Relaxed structures: Ge0.96875Sn0.03125/Si0.71875Ge0.28125 on Si0.75Ge0.25(001)

Each layer is strained to the substrate's lattice, and an alloy is one quasirandom cell.

A superlattice of the two layers (Ge58Si37Sn), relaxed in r2SCAN:
96
Lattice="7.7584 0 0 0 7.7584 0 0 0 33.9314" pbc="T T T"
Ge 3.889 0.008 0.69
Ge 7.748 0.005 0.687
Ge 0.002 3.874 0.716
Ge 3.877 3.871 0.708
Ge 1.939 0.008 2.117
Ge 5.819 0.001 2.161
Ge 1.941 3.871 2.172
Ge 5.817 3.878 2.169
Ge 1.939 1.91 3.594
Ge 5.819 1.937 3.621
Ge 1.94 5.848 3.58
Ge 5.818 5.821 3.619
Ge 0.016 1.917 5.057
Ge 3.863 1.916 5.056
Ge 0.018 5.842 5.051
Ge 3.86 5.843 5.052
Ge 0.084 3.881 6.454
Ge 3.795 3.88 6.453
Ge 3.88 7.758 6.548
Ge 7.757 7.757 6.548
Ge 1.94 0 8.002
Ge 5.818 -0.001 8.016
Ge 1.94 3.879 7.989
Sn 5.818 3.88 8.003
Ge 1.94 1.94 9.457
Ge 1.94 5.819 9.457
Ge 5.817 1.854 9.551
Ge 5.818 5.904 9.551
Ge 0.022 1.919 10.95
Ge 0.022 5.839 10.949
Ge 3.856 1.922 10.954
Ge 3.857 5.837 10.953
Ge 0.001 3.88 12.376
Ge 3.878 3.88 12.388
Ge 0.027 7.757 12.422
Ge 3.851 7.757 12.424
Ge 5.819 0 13.844
Ge 1.932 3.882 13.838
Ge 5.825 3.88 13.836
Ge 1.939 7.755 13.892
Ge 5.824 1.942 15.293
Ge 1.934 1.954 15.303
Ge 1.934 5.805 15.316
Ge 5.824 5.817 15.295
Ge 3.878 1.968 16.737
Ge 3.885 5.79 16.748
Ge 0 1.941 16.761
Ge 7.753 5.818 16.772
Si 0.004 0.006 18.167
Ge 3.876 0.005 18.169
Si 3.883 3.874 18.161
Si 7.754 3.873 18.159
Si 1.913 0.002 19.548
Si 5.845 0.027 19.526
Si 1.938 3.877 19.499
Si 5.821 3.853 19.503
Si 5.824 1.946 20.89
Si 1.935 1.958 20.876
Si 1.933 5.8 20.872
Ge 5.825 5.814 20.886
Si 0.008 1.97 22.237
Si 3.872 1.965 22.229
Si 3.848 5.793 22.238
Si 0.032 5.789 22.256
Ge 0.043 0.003 23.616
Si 3.89 3.882 23.604
Si 7.748 3.877 23.615
Ge 3.838 7.756 23.605
Ge 1.941 3.88 25.01
Si 5.818 3.885 24.958
Ge 5.815 7.752 25.009
Si 1.945 7.757 25.06
Si 1.962 1.928 26.395
Ge 5.796 1.98 26.393
Si 1.938 5.83 26.418
Ge 5.822 5.777 26.419
Ge 0.032 1.945 27.798
Si 3.849 1.97 27.776
Si 0.027 5.813 27.803
Si 3.853 5.789 27.782
Ge 3.872 0.003 29.147
Si 0.019 3.901 29.176
Si 3.858 3.877 29.154
Si 0.007 7.736 29.17
Si 5.839 0.019 30.514
Si 1.943 3.883 30.539
Si 5.815 3.86 30.482
Si 1.919 7.754 30.546
Si 1.935 1.941 31.887
Si 5.823 1.949 31.865
Si 1.941 5.817 31.899
Ge 5.817 5.809 31.878
Si 3.886 1.943 33.22
Si 7.752 1.949 33.229
Si 0.018 5.81 33.254
Si 3.861 5.816 33.255
